Relaxed structures: Fm-3m MgO(100) on Fm-3m Ba2MgWO6(100)

4 cells of MgO(100) on 1 of Ba2MgWO6(100), with [01-1] along [011]; the film is strained by −3.5% and −3.5% in the plane and +2.3% along its normal. The learned potential PET-MAD placed the film on the substrate, for up to three pairs of terminations. DFT then relaxed up to 6 Å on each side of the interface, with the rest of the substrate held and the rest of the film rigid, and the same atoms of each slab alone.

The interface (10 Ba, 41 Mg, 66 O and 5 W atoms), relaxed in r2SCAN+rVV10:
122
Lattice="5.7104 0 0 0 5.7104 0 0 0 51.2" pbc="T T F"
O 5.702 5.709 6.802
Ba 2.865 0.004 6.986
Ba 0.002 2.854 6.986
O 2.856 2.852 7.015
Mg 0 0 8.846
O 1.496 1.495 8.94
O 4.215 1.493 8.942
W 2.856 2.856 8.945
O 1.496 4.214 8.939
O 4.217 4.213 8.938
O 2.856 2.855 10.877
Ba 2.857 0.002 10.973
Ba 0 2.856 10.973
O 0.001 5.708 11.066
W 0 0 12.988
O 1.365 1.365 12.988
O 4.346 1.365 12.988
Mg 2.855 2.855 12.988
O 1.365 4.346 12.988
O 4.346 4.346 12.988
O 0 0 14.918
Ba 2.855 0 15.007
Ba 0 2.855 15.007
O 2.855 2.855 15.095
Mg 0 0 17.025
O 1.49 1.49 17.025
O 4.22 1.49 17.025
W 2.855 2.855 17.025
O 1.49 4.22 17.025
O 4.22 4.22 17.025
Ba 2.855 0 19.044
Ba 0 2.855 19.044
O 2.855 2.855 18.956
O 0 0 19.133
Mg 2.855 2.855 21.033
W 0 0 21.063
O 1.363 1.362 21.064
O 4.348 1.363 21.064
O 1.362 4.347 21.064
O 4.348 4.348 21.064
O 5.71 0 22.995
Ba 2.856 0.001 23.125
Ba -0.001 2.857 23.124
O 2.855 2.855 23.128
W 2.855 2.856 24.996
Mg 0 0.001 25.066
O 1.506 1.507 25.086
O 4.204 1.506 25.087
O 1.506 4.204 25.086
O 4.204 4.205 25.087
O 2.855 2.856 27.074
O 0 0 27.153
Mg 1.41 1.411 27.253
Mg 4.3 1.411 27.253
Mg 1.41 4.3 27.253
Mg 4.3 4.3 27.253
O 2.855 0 27.405
O 0 2.856 27.405
Mg 2.855 0 29.43
O 1.432 1.432 29.447
O 4.279 1.432 29.447
Mg 0 2.856 29.43
O 1.432 4.279 29.447
O 4.279 4.279 29.447
Mg 0 0 29.459
Mg 2.855 2.856 29.512
O 0 0 31.596
O 2.855 0 31.605
Mg 1.426 1.426 31.602
Mg 4.285 1.426 31.602
O 0 2.856 31.605
O 2.855 2.856 31.606
Mg 1.426 4.285 31.602
Mg 4.285 4.285 31.602
Mg 0 0 33.749
Mg 2.855 0 33.749
O 1.428 1.428 33.749
O 4.283 1.428 33.749
Mg 0 2.856 33.749
Mg 2.855 2.856 33.749
O 1.428 4.283 33.749
O 4.283 4.283 33.749
O 0 0 35.889
O 2.855 0 35.889
Mg 1.428 1.428 35.889
Mg 4.283 1.428 35.889
O 0 2.856 35.889
O 2.855 2.856 35.889
Mg 1.428 4.283 35.889
Mg 4.283 4.283 35.889
Mg 0 0 38.029
Mg 2.855 0 38.029
O 1.428 1.428 38.029
O 4.283 1.428 38.029
Mg 0 2.856 38.029
Mg 2.855 2.856 38.029
O 1.428 4.283 38.029
O 4.283 4.283 38.029
O 2.854 0 40.151
O 5.709 0 40.151
Mg 1.426 1.428 40.172
Mg 4.281 1.428 40.172
O 2.854 2.855 40.151
O 5.709 2.855 40.151
Mg 1.426 4.283 40.172
Mg 4.281 4.283 40.172
Mg 2.853 0 42.307
Mg 5.708 0 42.307
O 1.425 1.427 42.287
O 4.28 1.427 42.287
Mg 2.853 2.855 42.307
Mg 5.708 2.855 42.307
O 1.425 4.283 42.287
O 4.28 4.283 42.287
O 2.853 0 44.449
O 5.708 0 44.449
Mg 1.425 1.428 44.441
Mg 4.28 1.428 44.441
O 2.853 2.855 44.449
O 5.708 2.855 44.449
Mg 1.425 4.283 44.441
Mg 4.28 4.283 44.441

The strained slab of Fm-3m MgO(100) alone (36 Mg and 36 O atoms), relaxed in r2SCAN+rVV10:
72
Lattice="5.7104 0 0 0 5.7104 0 0 0 30.24" pbc="T T F"
O 0.001 0.001 6.513
O 2.857 0.001 6.513
Mg 1.429 1.428 6.55
Mg 4.284 1.428 6.55
O 0.001 2.856 6.513
O 2.857 2.856 6.513
Mg 1.429 4.284 6.55
Mg 4.284 4.284 6.55
Mg 0.002 0.001 8.681
Mg 2.857 0.001 8.681
O 1.429 1.428 8.687
O 4.284 1.428 8.687
Mg 0.002 2.856 8.681
Mg 2.857 2.856 8.681
O 1.429 4.284 8.687
O 4.284 4.284 8.687
O 0.002 0.001 10.833
O 2.857 0.001 10.833
Mg 1.429 1.428 10.832
Mg 4.285 1.428 10.832
O 0.002 2.856 10.833
O 2.857 2.856 10.833
Mg 1.429 4.284 10.832
Mg 4.285 4.284 10.832
Mg 0.002 0.001 12.98
Mg 2.857 0.001 12.98
O 1.429 1.428 12.98
O 4.285 1.428 12.98
Mg 0.002 2.856 12.98
Mg 2.857 2.856 12.98
O 1.429 4.284 12.98
O 4.285 4.284 12.98
O 0.002 0.001 15.12
O 2.857 0.001 15.12
Mg 1.429 1.428 15.12
Mg 4.285 1.428 15.12
O 0.002 2.856 15.12
O 2.857 2.856 15.12
Mg 1.429 4.284 15.12
Mg 4.285 4.284 15.12
Mg 0.002 0.001 17.26
Mg 2.857 0.001 17.26
O 1.429 1.428 17.26
O 4.285 1.428 17.26
Mg 0.002 2.856 17.26
Mg 2.857 2.856 17.26
O 1.429 4.284 17.26
O 4.285 4.284 17.26
O 0 0.001 19.382
O 2.856 0.001 19.382
Mg 1.428 1.428 19.403
Mg 4.283 1.428 19.403
O 0 2.856 19.382
O 2.856 2.856 19.382
Mg 1.428 4.283 19.403
Mg 4.283 4.283 19.403
Mg 2.854 0 21.538
Mg 5.71 0 21.538
O 1.427 1.428 21.518
O 4.282 1.428 21.518
Mg 2.854 2.856 21.538
Mg 5.71 2.856 21.538
O 1.427 4.283 21.518
O 4.282 4.283 21.518
O 2.855 0 23.68
O 5.71 0 23.68
Mg 1.427 1.428 23.672
Mg 4.282 1.428 23.672
O 2.855 2.856 23.68
O 5.71 2.856 23.68
Mg 1.427 4.283 23.672
Mg 4.282 4.283 23.672

The interface (10 Ba, 41 Mg, 66 O and 5 W atoms), relaxed in r2SCAN+rVV10:
122
Lattice="5.7104 0 0 0 5.7104 0 0 0 51.2" pbc="T T F"
O 1.333 1.329 6.608
O 4.382 1.331 6.615
Mg 2.857 2.856 6.626
O 1.334 4.377 6.614
O 4.381 4.378 6.612
W 0.002 5.709 6.789
Ba 2.858 0.002 8.568
Ba 0.002 2.855 8.571
O 0.004 5.709 8.619
O 2.855 2.853 8.711
W 2.855 2.855 10.646
O 1.493 1.492 10.652
O 4.216 1.49 10.653
O 1.493 4.217 10.652
O 4.219 4.215 10.651
Mg 5.71 5.71 10.701
O 2.855 2.855 12.582
Ba 2.855 0 12.67
Ba 0 2.855 12.67
O 0 0 12.759
W 0 0 14.689
O 1.365 1.365 14.689
O 4.346 1.365 14.689
Mg 2.855 2.855 14.689
O 1.365 4.346 14.689
O 4.346 4.346 14.689
O 0 0 16.619
Ba 2.855 0 16.708
Ba 0 2.855 16.708
O 2.855 2.855 16.797
Mg 0 0 18.727
O 1.49 1.49 18.727
O 4.22 1.49 18.727
W 2.855 2.855 18.727
O 1.49 4.22 18.727
O 4.22 4.22 18.727
Ba 2.855 0.001 20.733
Ba 0 2.856 20.733
O 2.855 2.855 20.652
O 0 5.709 20.835
W 0 0 22.765
O 1.36 1.359 22.759
O 4.351 1.359 22.76
O 1.359 4.35 22.761
O 4.351 4.351 22.761
Mg 2.855 2.856 22.851
Ba 2.856 0.002 24.701
O 5.71 0 24.711
Ba 0.004 2.856 24.701
O 2.851 2.851 24.88
Mg 2.852 2.852 26.906
Mg 5.707 5.707 27.153
O 1.421 1.421 27.361
O 4.281 1.421 27.361
O 1.421 4.281 27.36
O 4.281 4.282 27.361
Mg 5.706 2.851 27.678
Mg 2.85 5.706 27.678
Mg 1.429 1.43 29.645
Mg 4.272 1.429 29.645
Mg 1.429 4.272 29.646
Mg 4.272 4.272 29.645
O 5.706 5.706 29.646
O 2.851 2.851 29.707
O 5.706 2.851 29.651
O 2.851 5.706 29.651
O 1.421 1.421 31.804
O 4.281 1.421 31.804
Mg 2.851 2.851 31.797
Mg 5.706 2.851 31.819
O 1.421 4.281 31.804
O 4.281 4.281 31.804
Mg 2.851 5.706 31.819
Mg 5.706 5.706 31.797
Mg 1.423 1.423 33.953
Mg 4.279 1.423 33.953
O 2.851 2.851 33.953
O 5.706 2.851 33.953
Mg 1.423 4.278 33.953
Mg 4.279 4.278 33.953
O 2.851 5.706 33.953
O 5.706 5.706 33.953
O 1.423 1.423 36.092
O 4.279 1.423 36.092
Mg 2.851 2.851 36.092
Mg 5.706 2.851 36.092
O 1.423 4.278 36.092
O 4.279 4.278 36.092
Mg 2.851 5.706 36.092
Mg 5.706 5.706 36.092
Mg 1.423 1.423 38.232
Mg 4.279 1.423 38.232
O 2.851 2.851 38.232
O 5.706 2.851 38.232
Mg 1.423 4.278 38.232
Mg 4.279 4.278 38.232
O 2.851 5.706 38.232
O 5.706 5.706 38.232
O 1.422 1.423 40.355
O 4.277 1.423 40.355
Mg 2.849 2.85 40.376
Mg 5.705 2.85 40.376
O 1.422 4.278 40.355
O 4.277 4.278 40.355
Mg 2.849 5.706 40.376
Mg 5.705 5.706 40.376
Mg 1.421 1.423 42.511
Mg 4.276 1.423 42.511
O 2.848 2.85 42.491
O 5.703 2.85 42.491
Mg 1.421 4.278 42.511
Mg 4.276 4.278 42.511
O 2.848 5.705 42.491
O 5.703 5.705 42.491
Mg 2.848 2.85 44.644
Mg 5.703 2.85 44.644
Mg 2.848 5.706 44.644
Mg 5.703 5.706 44.644
O 1.421 1.423 44.653
O 4.276 1.423 44.653
O 1.421 4.278 44.653
O 4.276 4.278 44.653
